Relaxed structures: amorphous SiO2/HfO2 with an oxide layer of 50% Ti and 50% W

Each slab has the added oxide between SiO2 below and HfO2 above. Learned potentials melted, quenched and relaxed it. DFT then relaxed only its middle, for up to 12 steps.

A slab (Hf24O116Si24Ti4W4), relaxed in r2SCAN:
172
Lattice="10.5 0 0 0 10.5 0 0 0 30" pbc="T T F"
O 2.104 0.169 5.426
O 1.002 2.716 5.364
O 2.278 7.878 5.385
O 9.487 4.816 5.481
O 1.642 5.239 5.492
O 3.65 2.209 5.629
O 10.461 9.365 5.688
Si 0.465 4.179 5.906
Si 2.14 1.703 5.978
Si 1.547 9.244 5.967
O 7.857 9.764 6.034
O 6.905 5.936 6.129
O 4.192 6.049 6.071
Si 2.596 6.413 6.09
O 9.032 7.354 6.071
O 5.622 3.816 6.228
Si 8.516 5.862 6.342
O 6.033 1.217 6.4
Si 9.152 8.893 6.5
Si 4.952 2.414 6.576
Si 5.515 5.344 6.743
Si 6.982 0.121 7.103
O 0.287 3.91 7.496
O 2.01 1.713 7.614
O 2.138 6.531 7.645
O 1.738 9.137 7.571
O 8.753 5.523 7.906
O 6.092 9.52 7.932
O 8.085 0.843 8.086
O 4.447 2.524 8.127
O 9.304 9.105 8.135
O 5.449 5.414 8.379
O 3.814 0.083 8.494
Si 2.284 7.912 8.467
Si 9.769 4.477 8.596
Si 3.244 1.565 8.656
O 3.886 8.082 8.716
Si 4.805 9.402 8.903
Si 9.102 10.459 8.995
O 10.373 0.948 9.241
O 9.131 3.299 9.48
O 0.205 5.432 9.483
O 1.331 7.812 9.784
Si 5.698 5.326 9.975
O 2.988 1.726 10.223
Si 10.18 2.261 10.193
O 0.977 3.148 10.486
O 5.841 3.792 10.485
O 7.064 6.076 10.495
Si 0.69 6.514 10.516
O 5.14 9.503 10.507
O 8.513 10.103 10.465
O 4.399 5.955 10.726
O 7.185 1.712 11.198
Si 2.27 2.658 11.325
O 9.785 6.768 11.367
O 1.803 5.962 11.51
Si 8.383 0.73 11.65
O 9.669 1.711 11.61
Si 6.624 3.126 11.732
O 3.273 3.837 11.706
Si 3.303 5.43 11.799
Si 4.587 9.527 12.039
W 8.219 6.119 12.073
O 7.758 4.274 12.167
O 3.671 0.291 12.437
O 3.65 8.245 12.366
O 7.361 7.638 12.482
O 1.746 2.01 12.704
O 5.738 2.695 12.987
O 8.315 0.073 13.094
O 5.778 9.592 13.128
O 3.62 5.891 13.314
Si 3.258 7.424 13.714
Ti 7.4 9.114 13.693
Ti 2.735 0.98 13.808
O 8.798 5.999 13.791
O 1.755 7.644 14.206
O 9.755 8.712 14.357
Si 5.454 2.573 14.587
O 3.932 1.973 14.723
O 1.719 10.242 14.723
O 4.291 7.863 14.925
O 5.649 4.102 15.081
O 7.418 8.326 15.29
O 6.454 1.515 15.372
W 0.671 8.808 15.431
Ti 8.77 7.006 15.458
O 10.389 7.196 16.31
O 7.884 5.941 16.497
O 2.336 8.253 16.605
Hf 6.358 4.683 16.815
W 4.08 8.094 16.756
O 0.084 9.793 16.831
O 7.809 3.245 16.986
Ti 6.991 1.735 17.149
O 4.856 9.66 17.07
O 4.941 6.474 17.177
O 5.407 2.909 17.41
O 10.406 2.944 17.36
O 8.424 0.727 18.321
O 3.67 8.123 18.782
O 8.911 8.173 18.807
O 6.101 1.121 18.935
O 1.083 4.737 18.906
O 9.146 4.798 18.937
O 6.402 4.955 18.904
O 0.912 8.245 18.949
Hf 10.049 9.963 18.898
O 3.579 1.178 18.968
W 10.366 3.257 19.02
O 3.871 4.668 19.081
O 6.124 8.219 19.109
O 0.543 1.338 19.177
Hf 10.163 6.599 19.21
Hf 4.781 2.827 19.336
Hf 4.863 9.94 19.274
Hf 4.942 6.452 19.383
O 8.774 2.813 20.176
Hf 7.603 1.113 20.328
Hf 7.663 4.71 20.428
Hf 2.238 8.236 20.448
Hf 7.609 8.238 20.433
Hf 2.17 1.18 20.456
Hf 2.394 4.719 20.505
O 8.763 9.992 20.588
O 8.738 6.499 20.679
O 3.439 9.891 20.686
O 3.366 2.905 20.82
O 6.25 2.984 20.823
O 0.903 3.101 20.839
O 3.445 6.526 20.755
O 0.906 6.471 20.865
O 0.927 9.946 20.858
O 6.191 10.015 20.892
O 6.237 6.408 20.952
O 2.089 1.227 22.563
O 7.336 1.222 22.551
O 2.092 4.724 22.569
O 7.339 4.729 22.553
O 2.089 8.219 22.562
O 7.337 8.221 22.557
O 4.809 1.215 22.751
O 10.065 1.225 22.752
O 4.814 4.718 22.76
O 10.066 4.722 22.757
O 4.813 8.216 22.757
O 10.064 8.223 22.751
Hf 5.926 2.967 23.035
Hf 0.683 6.473 23.048
Hf 5.931 6.468 23.045
Hf 0.68 9.972 23.042
Hf 5.927 9.968 23.04
Hf 0.682 2.973 23.051
Hf 3.345 1.214 24.147
Hf 8.592 1.222 24.136
Hf 8.592 4.722 24.139
Hf 3.345 8.214 24.148
Hf 8.595 8.222 24.139
Hf 3.348 4.715 24.153
O 2.053 2.967 24.526
O 7.3 2.974 24.502
O 2.053 6.474 24.524
O 7.302 6.473 24.518
O 2.053 9.971 24.514
O 7.301 9.978 24.509
O 4.497 2.962 24.57
O 9.74 2.971 24.572
O 4.497 6.464 24.575
O 9.742 6.474 24.566
O 4.496 9.964 24.573
O 9.742 9.972 24.565

A slab (Hf24O116Si24Ti4W4), relaxed in r2SCAN:
172
Lattice="10.5 0 0 0 10.5 0 0 0 30" pbc="T T F"
O 3.56 4.599 5.297
O 1.228 3.155 5.5
O 5.62 2.829 5.623
O 6.222 5.467 5.551
O 1.014 5.761 5.65
O 0.452 0.403 5.894
Si 5.069 4.354 5.943
Si 2.032 4.522 5.949
O 6.392 0.08 6.008
O 8.871 6.285 5.965
O 6.923 8.059 6.072
O 0.21 8.219 6.154
Si 7.275 6.494 6.306
Si 0.953 1.858 6.461
Si 10.4 6.647 6.451
Si 6.131 1.59 6.575
Si 10.399 9.663 6.827
Si 7.186 9.444 6.887
O 8.786 9.761 6.997
O 2.431 1.623 7.07
O 7.603 1.926 7.134
O 10.278 2.245 7.515
O 4.848 4.446 7.55
O 2.263 4.556 7.561
O 5.017 1.381 7.728
O 8.531 4.134 7.89
O 7.056 6.276 7.897
Si 8.781 2.547 8.022
O 0.083 6.417 8.061
Si 3.51 1.493 8.262
O 0.661 9.747 8.273
O 6.623 9.384 8.422
Si 3.548 4.322 8.519
Si 7.683 5.137 8.828
O 3.064 0.186 9.072
O 3.448 2.837 9.167
Si 1.444 0.178 9.456
O 8.638 2.033 9.549
Si 0.754 6.259 9.534
O 2.203 7.038 9.516
O 4.023 5.346 9.606
O 1.088 1.789 9.727
O 6.561 4.309 9.68
O 0.842 4.634 9.78
Si 6.035 8.835 9.858
O 8.586 5.778 10.011
O 4.668 7.901 9.98
Si 3.584 6.723 10.294
O 7.203 7.909 10.489
Si 1.011 3.214 10.586
O 0.094 7.07 10.78
O 1.202 10.034 10.912
O 5.846 10.09 10.858
Si 8.786 2.204 11.16
Si 7.87 6.644 11.176
Si 6.405 4.131 11.294
O 10.153 3.029 11.472
O 2.306 3.505 11.502
O 7.501 3.023 11.735
O 4.915 3.843 11.786
O 3.409 6.087 11.8
O 8.879 0.749 11.851
O 6.805 5.616 11.933
O 3.537 10.364 12.054
Si 3.457 4.459 12.179
Si 2.033 9.88 12.31
O 8.671 7.054 12.506
Ti 0.208 7.433 12.573
O 1.825 8.347 12.729
W 5.346 10.356 12.711
O 5.499 1.471 13.183
O 7.188 9.77 13.178
Si 8.707 10.293 13.152
O 0.583 5.891 13.316
O 9.872 9.159 13.371
O 1.43 0.347 13.561
O 3.149 4.306 13.742
Ti 7.669 6.415 14.064
O 4.745 9.402 14.111
O 9.193 0.67 14.489
O 7.603 4.639 14.648
O 6.258 7.25 14.591
Hf 1.536 4.776 14.727
O 10.106 3.82 15.023
W 0.385 0.019 15.054
O 8.976 6.959 15.181
O 2.152 6.332 15.581
O 1.167 9.022 15.651
Hf 5.56 8.693 15.876
O 6.282 0.168 16.032
W 8.643 4.104 16.068
O 0.844 1.315 16.155
O 2.005 3.663 16.5
O 7.811 2.599 16.558
O 3.885 0.016 16.835
O 4.129 7.841 16.858
Hf 8.988 7.899 16.916
O 9.603 9.905 16.855
Hf 2.179 7.626 16.996
O 7.116 8.303 17.039
O 7.846 5.373 17.182
Ti 6.566 1.28 17.282
O 10.068 4.248 17.459
O 0.267 7.025 17.503
Ti 0.941 2.869 17.569
Si 9.305 0.178 18.289
O 7.703 0.43 18.363
O 2.119 9.358 18.414
W 3.408 0.07 18.482
O 9.862 1.701 18.538
O 5.198 1.628 18.567
O 2.347 6.193 18.613
O 2.295 1.624 18.676
O 8.808 7.091 18.866
O 5.668 6.837 18.975
Hf 0.242 5.748 19.068
Hf 7.344 5.646 19.16
O 1.079 3.829 19.353
O 5.9 4.263 19.368
Hf 4.066 5.646 19.455
O 4.569 9.602 19.53
O 9.788 9.679 19.455
O 8.923 4.47 19.867
Hf 5.415 2.579 20.359
Hf 9.156 2.595 20.389
O 3.68 3.922 20.431
Hf 2.15 2.576 20.533
Hf 5.674 8.217 20.506
Hf 8.982 8.23 20.558
O 7.3 9.263 20.64
O 7.33 1.938 20.819
O 0.096 6.73 20.797
O 3.801 1.404 20.927
O 0.347 1.717 21.026
O 7.348 6.71 20.963
O 4.043 6.801 20.971
O 2.078 2.754 22.608
O 5.581 2.757 22.606
O 9.072 2.76 22.61
O 2.094 8.003 22.602
O 5.587 8.006 22.602
O 9.08 8.008 22.608
O 2.083 0.228 22.797
O 5.587 0.231 22.797
O 9.085 0.23 22.8
O 2.086 5.476 22.801
O 5.586 5.478 22.804
O 9.086 5.481 22.811
Hf 0.334 1.344 23.091
Hf 3.834 1.345 23.086
Hf 7.334 1.349 23.089
Hf 0.339 6.591 23.091
Hf 3.838 6.594 23.088
Hf 7.335 6.597 23.094
Hf 2.084 4.007 24.194
Hf 5.583 4.008 24.194
Hf 9.082 4.008 24.198
Hf 2.088 9.256 24.186
Hf 5.587 9.259 24.186
Hf 9.086 9.26 24.191
O 0.328 2.712 24.564
O 3.833 2.714 24.561
O 7.327 2.715 24.566
O 0.338 5.154 24.623
O 3.832 5.157 24.619
O 7.333 5.159 24.623
O 0.343 7.962 24.558
O 3.842 7.964 24.559
O 7.332 7.967 24.566
O 0.336 10.403 24.617
O 3.835 10.407 24.611
O 7.338 10.409 24.614

A slab (Hf24O116Si24Ti4W4), relaxed in r2SCAN:
172
Lattice="10.5 0 0 0 10.5 0 0 0 30" pbc="T T F"
O 8.038 7.598 5.325
O 9.515 9.741 5.348
O 1.297 8.131 5.411
O 1.614 5.299 5.528
O 1.598 0.231 5.575
O 8.597 4.931 5.711
O 2.584 2.646 5.825
O 6.602 9.758 5.804
Si 0.568 9.525 5.908
Si 8.099 9.102 5.955
O 4.185 0.449 6.286
O 0.085 3.268 6.323
Si 1.607 3.85 6.333
Si 8.619 6.443 6.289
Si 1.216 6.733 6.251
Si 2.69 1.112 6.408
O 10.165 6.702 6.691
Si 9.147 3.828 6.786
Si 5.559 10.349 6.944
O 7.977 2.748 6.952
O 0.426 9.484 7.535
O 2.138 6.81 7.587
O 8.351 9.051 7.567
O 6.371 1.012 7.691
O 7.773 6.522 7.662
O 2.039 4.202 7.851
O 2.243 1.185 7.977
Si 7.746 1.691 8.148
O 9.152 0.88 8.152
O 5.19 9.317 8.176
O 9.245 4.48 8.295
Si 9.56 9.828 8.322
Si 2.451 5.575 8.599
O 4.369 2.957 8.794
Si 8.066 5.465 8.842
O 4.051 5.562 8.845
O 6.657 4.666 8.922
Si 3.259 1.781 9.14
Si 5.08 4.377 9.313
O 7.45 2.249 9.634
Si 5.176 9.859 9.712
O 4.11 0.559 9.759
O 9.7 9.28 9.83
O 1.775 5.779 10.059
O 2.204 2.169 10.281
O 8.343 6.046 10.312
O 6.532 10.443 10.447
O 4.676 8.568 10.494
O 4.989 4.349 10.931
Si 7.067 1.411 10.972
O 0.966 7.91 11.338
Si 10.077 8.762 11.33
Si 1.89 6.573 11.478
O 8.447 1.339 11.796
O 5.886 2.119 11.846
Si 7.874 6.611 11.773
O 6.283 6.988 11.809
Si 4.83 7.721 11.849
Si 2.177 1.886 11.867
O 3.453 6.848 11.897
O 8.836 7.912 11.965
O 0.618 2.05 12.249
Si 4.849 3.359 12.195
O 10.306 10.073 12.231
O 2.734 0.432 12.421
O 3.297 2.906 12.443
Si 9.844 1.077 12.603
O 1.274 5.662 12.666
O 8.168 5.498 12.934
O 4.781 8.827 13.063
O 5.198 4.124 13.553
Ti 3.889 10.267 13.631
O 9.534 1.369 14.133
O 4.997 1.073 14.306
Si 1.157 5.429 14.269
Ti 8.547 4.474 14.41
O 10.39 4.432 14.539
O 5.414 6.453 14.604
O 7.419 2.917 14.659
O 2.626 5.026 14.862
O 10.287 9.34 14.925
O 0.683 6.83 14.99
Ti 4.456 4.913 15.066
O 3.06 9.837 15.196
O 7.343 0.383 15.429
W 6.233 1.827 15.445
O 8.38 7.617 15.437
O 7.847 5.213 15.813
Hf 9.344 0.474 15.874
O 0.924 0.895 15.98
O 4.915 3.276 15.97
W 10.035 7.915 15.985
Hf 6.549 6.774 16.102
O 5.718 8.659 16.611
W 2.251 0.027 16.695
O 5.129 5.639 16.932
O 3.161 1.59 17.01
O 1.365 8.916 17.114
O 6.147 1.632 17.25
O 9.401 9.291 17.293
O 9.429 1.785 17.358
O 10.088 6.673 17.5
O 3.822 9.925 17.947
Hf 4.536 2.642 18.044
W 5.264 8.938 18.297
O 3.459 4.285 18.517
O 6.593 7.266 18.63
O 1.404 0.396 18.704
O 4.126 7.477 18.818
O 6.089 3.857 18.885
O 0.66 3.96 18.941
Hf 0.201 9.013 18.933
O 6.429 10.2 18.851
Hf 10.383 1.955 19.042
Hf 4.998 5.611 19.016
O 1.407 7.236 19.087
Ti 10.473 5.874 19.181
O 9.49 0.028 19.728
O 3.673 2.027 19.809
O 8.759 5.301 19.825
O 9.54 7.661 19.897
O 8.784 2.376 20.104
Hf 2.305 3.964 20.248
Hf 2.674 0.374 20.412
Hf 7.636 0.414 20.382
Hf 7.432 3.792 20.367
Hf 7.702 7.214 20.361
Hf 2.791 7.534 20.453
O 3.899 9.304 20.494
O 3.641 5.634 20.578
O 1.255 2.103 20.816
O 6.369 5.638 20.82
O 1.311 9.18 20.8
O 6.441 2.011 20.895
O 1.061 5.532 20.867
O 6.926 9.028 20.92
O 2.404 0.343 22.495
O 7.655 0.342 22.499
O 2.402 3.843 22.497
O 7.654 3.842 22.501
O 2.404 7.343 22.494
O 7.656 7.341 22.5
O 5.126 0.343 22.692
O 10.376 0.342 22.688
O 5.124 3.841 22.691
O 10.374 3.843 22.692
O 5.128 7.341 22.691
O 10.375 7.343 22.691
Hf 0.99 2.094 22.978
Hf 6.242 2.093 22.984
Hf 0.99 5.594 22.978
Hf 6.241 5.591 22.982
Hf 0.992 9.093 22.976
Hf 6.242 9.092 22.981
Hf 3.654 0.341 24.081
Hf 8.907 0.341 24.082
Hf 3.653 3.84 24.082
Hf 8.904 3.842 24.085
Hf 3.655 7.341 24.078
Hf 8.905 7.342 24.084
O 2.359 2.094 24.453
O 4.801 2.091 24.508
O 7.611 2.094 24.459
O 10.052 2.091 24.505
O 2.358 5.597 24.452
O 4.799 5.59 24.504
O 7.609 5.594 24.457
O 10.052 5.593 24.506
O 2.36 9.096 24.451
O 4.801 9.091 24.504
O 7.61 9.095 24.456
O 10.053 9.093 24.504

A slab (Hf24O116Si24Ti4W4), relaxed in r2SCAN:
172
Lattice="10.5 0 0 0 10.5 0 0 0 30" pbc="T T F"
O 3.55 8.438 5.302
O 6.117 7.909 5.364
O 8.722 7.001 5.535
O 0.806 8.001 5.496
O 2.307 5.9 5.743
Si 2.321 7.546 5.924
O 5.354 0.035 5.961
O 6.654 5.325 6.004
Si 4.986 8.916 5.989
Si 7.18 6.887 6.094
O 6.625 2.439 6.366
Si 10.06 7.42 6.401
O 7.717 10.283 6.83
Si 6.469 0.862 6.886
O 0.992 3.598 6.937
Si 6.401 3.985 6.947
Si 1.484 5.181 6.992
O 0.138 6.085 7.161
O 4.889 4.062 7.516
O 2.421 7.739 7.539
O 9.618 8.591 7.452
O 7.299 7.582 7.58
O 4.834 8.659 7.595
Si 8.091 9.01 7.817
O 7.447 4.266 8.146
O 2.571 5.163 8.217
Si 1.266 2.675 8.272
O 0.709 1.144 8.384
Si 3.432 8.661 8.389
O 2.777 10.134 8.382
O 6.251 1.048 8.511
O 2.889 2.609 8.463
Si 3.678 4.028 8.583
O 8.775 1.703 9.042
O 7.964 9.657 9.284
Si 1.589 0.186 9.369
Si 7.558 0.73 9.43
O 0.359 3.328 9.496
Si 7.749 4.921 9.574
O 8.726 6.206 9.79
O 3.711 8.188 9.908
O 0.666 9.497 10.006
Si 9.513 2.662 10.135
O 4.066 4.107 10.133
O 6.327 5.401 10.152
O 8.43 3.79 10.519
O 2.031 1.046 10.699
O 7.142 1.088 10.937
O 4.476 1.148 11.141
O 5.822 9.417 11.066
Si 4.553 8.421 11.284
O 9.779 1.73 11.426
Si 8.982 6.573 11.376
O 9.277 8.189 11.413
Si 0.182 8.959 11.453
Si 5.831 0.44 11.594
Si 3.822 4.326 11.714
Si 6.141 5.819 11.706
O 5.146 7.051 11.822
Si 3.073 1.408 11.896
O 2.722 5.442 11.957
O 10.19 5.741 11.983
O 7.618 6.224 12.239
O 1.259 8.019 12.198
O 3.24 2.966 12.436
O 5.291 4.608 12.395
O 3.71 9.119 12.434
O 0.287 10.175 12.597
Si 9.921 1.063 12.873
Hf 1.283 6.059 13.134
O 5.995 0.768 13.167
O 2.708 0.791 13.344
O 8.566 0.34 13.512
Hf 2.191 9.157 13.694
O 10.487 2.145 13.867
O 2.445 7.226 14.335
O 10.129 6.927 14.546
W 7.096 0.385 14.602
O 1.519 4.633 14.555
O 6.312 9.224 14.751
Ti 3.37 2.271 14.856
O 9.15 4.403 15.217
O 7.245 1.999 15.34
O 4.551 1.25 15.375
Ti 0.334 3.216 15.369
O 1.481 9.772 15.463
O 7.389 6.838 15.601
W 9.042 6.121 15.679
O 1.822 2.079 15.848
O 3.877 3.883 15.966
O 4.576 6.554 15.993
Ti 5.736 7.891 16.004
Hf 2.781 5.656 16.097
O 4 9.074 16.099
O 8.025 10.336 16.304
O 9.899 2.166 16.672
O 1.755 7.46 16.779
W 2.43 9.092 16.938
O 1.007 4.205 16.953
O 9.745 6.199 17.306
Hf 7.875 1.937 17.379
O 6.43 8.605 17.522
O 5.904 2.241 17.598
Ti 4.717 3.488 17.745
O 6.054 4.952 17.74
Si 7.793 9.468 17.726
Hf 1.06 2.135 17.946
O 1.645 0.138 17.97
O 2.801 5.652 18.202
O 3.058 2.675 18.364
O 9.053 8.766 18.398
O 8.415 3.38 18.559
Hf 0.733 5.397 18.644
O 7.601 0.332 18.651
O 3.046 8.799 18.678
O 7.658 6.678 19.147
W 6.351 5.529 19.437
O 10.331 1.24 19.487
O 0.836 3.524 19.52
O 0.952 7.189 19.495
O 4.858 3.928 19.661
O 5.037 6.664 19.905
Hf 3.023 7.071 20.05
Hf 1.669 10.231 20.035
O 9.759 5.425 20.122
Hf 9.394 7.498 20.167
Hf 3.041 3.401 20.317
Hf 8.836 0.042 20.381
Hf 9.218 3.428 20.35
O 10.483 9.307 20.542
O 2.364 1.533 20.782
O 7.338 4.7 20.754
O 2.42 5.251 20.816
O 8.032 1.814 20.897
O 7.923 8.777 20.854
O 2.562 8.75 20.979
O 3.722 3.481 22.504
O 8.971 3.478 22.502
O 3.723 6.969 22.502
O 8.971 6.975 22.502
O 3.725 10.47 22.498
O 8.977 10.472 22.501
O 1.192 3.473 22.693
O 6.442 3.475 22.696
O 1.193 6.972 22.693
O 6.443 6.973 22.698
O 1.197 10.473 22.7
O 6.448 10.471 22.69
Hf 2.309 1.724 22.983
Hf 7.56 1.725 22.978
Hf 2.312 5.224 22.984
Hf 7.561 5.224 22.984
Hf 2.312 8.722 22.98
Hf 7.563 8.722 22.984
Hf 4.974 3.473 24.089
Hf 10.223 3.473 24.087
Hf 4.974 6.971 24.09
Hf 10.225 6.972 24.087
Hf 4.977 10.47 24.082
Hf 10.224 10.472 24.089
O 0.868 1.724 24.512
O 3.677 1.725 24.453
O 6.119 1.72 24.503
O 8.925 1.727 24.455
O 0.872 5.22 24.51
O 3.678 5.23 24.463
O 6.122 5.22 24.514
O 8.929 5.23 24.46
O 0.874 8.72 24.51
O 3.681 8.723 24.452
O 6.124 8.725 24.51
O 8.931 8.725 24.459

A slab (Hf24O116Si24Ti4W4), relaxed in r2SCAN:
172
Lattice="10.5 0 0 0 10.5 0 0 0 30" pbc="T T F"
O 10.174 3.996 5.277
O 0.719 6.55 5.345
O 10.313 9.225 5.438
O 7.575 3.194 5.579
O 9.475 1.37 5.668
O 2.319 4.42 5.655
O 6.128 1.006 5.755
O 4.923 3.544 5.93
Si 0.816 5 5.909
Si 9.132 2.937 5.985
Si 0.765 8.012 6.048
O 2.261 8.677 6.109
O 4.152 6.164 6.198
Si 10.264 0.127 6.322
Si 6.217 2.586 6.256
O 5.412 8.695 6.331
Si 3.755 4.588 6.428
O 3.888 0.28 6.508
O 1.303 0.606 6.538
Si 5.433 10.312 6.649
Si 2.505 10.096 6.911
Si 4.936 7.294 7.074
O 0.504 5.069 7.507
O 6.242 6.45 7.521
O 9.269 3.171 7.589
O 0.287 7.834 7.593
O 9.679 10.195 7.785
O 6.409 2.52 7.881
O 8.171 8.088 7.942
O 3.454 4.271 7.992
O 6.099 10.469 8.132
Si 9.619 8.668 8.342
Si 9.75 4.507 8.375
O 4.032 7.667 8.378
O 8.523 5.543 8.501
Si 7.463 6.754 8.514
O 2.544 9.824 8.503
Si 6.594 1.3 8.942
Si 3.977 3.247 9.3
Si 3.399 8.769 9.41
O 4.945 1.889 9.517
O 2.466 2.79 9.761
O 10.448 4.006 9.774
O 9.702 8.491 9.911
O 6.816 7.044 9.958
O 7.693 1.39 10.072
O 4.771 4.328 10.258
O 4.522 9.566 10.278
Si 1.072 3.081 10.544
O 2.41 8.06 10.48
O 0.341 1.66 10.919
Si 9.592 8.273 11.498
Si 6.734 7.102 11.571
Si 7.307 1.592 11.689
Si 5.448 4.237 11.738
Si 5.148 9.733 11.77
O 6.387 0.275 11.922
O 6.51 2.988 11.905
O 1.55 3.821 11.905
O 0.278 7.233 11.857
Si 1.872 7.48 11.891
O 8.222 7.595 12.026
O 9.825 9.771 12.046
O 6.263 5.624 12.062
O 5.689 8.23 12.124
Si 10.21 0.845 12.181
O 2.69 6.16 12.264
O 8.735 1.542 12.477
O 4.167 4.056 12.733
Si 2.636 4.625 12.795
O 3.992 10.335 12.755
O 2.027 8.59 13.084
O 0.957 0.782 13.262
Ti 2.418 10.216 13.63
O 2.115 4.587 14.313
O 5.519 1.819 14.881
O 9.041 5.584 15.45
O 2.625 10.048 15.49
O 0.03 3.162 15.608
Ti 1.635 3.942 15.93
O 7.964 2.957 15.96
O 7.704 0.299 16.161
W 6.387 2.063 16.32
O 2.855 2.701 16.49
W 9.25 4.304 16.54
O 10.449 9.406 16.635
O 2.144 7.728 16.821
O 3.045 5.096 16.855
W 1.741 9.541 16.994
O 5.588 3.597 17.125
O 0.418 4.725 17.449
W 8.738 10.087 17.389
O 5.699 1.006 17.612
O 8.013 8.365 17.592
O 1.643 0.696 17.709
Ti 3.711 3.579 17.827
Ti 3.385 6.649 17.792
O 4.891 7.59 17.807
O 9.572 1.078 17.936
O 8.108 4.681 17.913
Hf 6.459 8.275 18.937
O 2.337 9.13 18.858
O 4.371 5.287 18.984
O 7.622 10.248 19.016
O 2.242 3.16 19.078
Hf 6.398 4.454 19.135
O 7.345 2.618 19.29
O 2.152 6.413 19.288
Hf 0.665 1.219 19.429
O 4.754 2.76 19.387
O 6.9 6.381 19.438
O 10.245 9.708 19.444
O 10.166 2.958 19.528
O 10.027 6.4 19.521
O 5.096 9.751 19.565
Hf 6.034 1.091 19.728
Hf 0.731 4.679 19.668
Hf 0.809 7.992 19.888
O 2.295 0.948 20.626
O 7.526 8.271 20.768
Hf 3.518 9.666 20.829
Hf 3.378 2.83 20.899
Hf 8.627 2.812 20.902
O 7.486 4.524 20.92
Hf 3.575 6.146 20.925
Hf 8.485 6.359 20.88
Hf 8.72 9.884 20.924
O 2.162 4.574 21.139
O 7.474 1.01 21.228
O 10.04 1.078 21.276
O 4.681 7.864 21.271
O 2.18 8.119 21.256
O 4.698 1.079 21.361
O 4.726 4.512 21.396
O 9.951 4.618 21.356
O 9.941 8.074 21.425
O 3.568 2.798 23.008
O 8.819 2.8 23.012
O 3.56 6.284 23.01
O 8.81 6.284 23.012
O 3.567 9.788 23.009
O 8.819 9.788 23.01
O 0.843 2.79 23.202
O 6.094 2.793 23.205
O 0.836 6.286 23.207
O 6.086 6.292 23.211
O 0.843 9.785 23.199
O 6.089 9.789 23.206
Hf 4.978 1.043 23.494
Hf 10.229 1.037 23.492
Hf 4.972 4.541 23.497
Hf 10.219 4.537 23.498
Hf 4.973 8.039 23.498
Hf 10.224 8.036 23.495
Hf 2.31 2.789 24.59
Hf 7.561 2.792 24.595
Hf 2.305 6.285 24.594
Hf 7.556 6.29 24.598
Hf 2.309 9.785 24.59
Hf 7.559 9.789 24.592
O 1.162 1.035 25.017
O 3.601 1.041 24.959
O 6.412 1.041 25.02
O 8.852 1.042 24.959
O 1.155 4.536 25.024
O 3.596 4.538 24.968
O 6.405 4.541 25.026
O 8.846 4.541 24.973
O 1.158 8.038 25.022
O 3.597 8.037 24.965
O 6.408 8.044 25.027
O 8.849 8.037 24.963
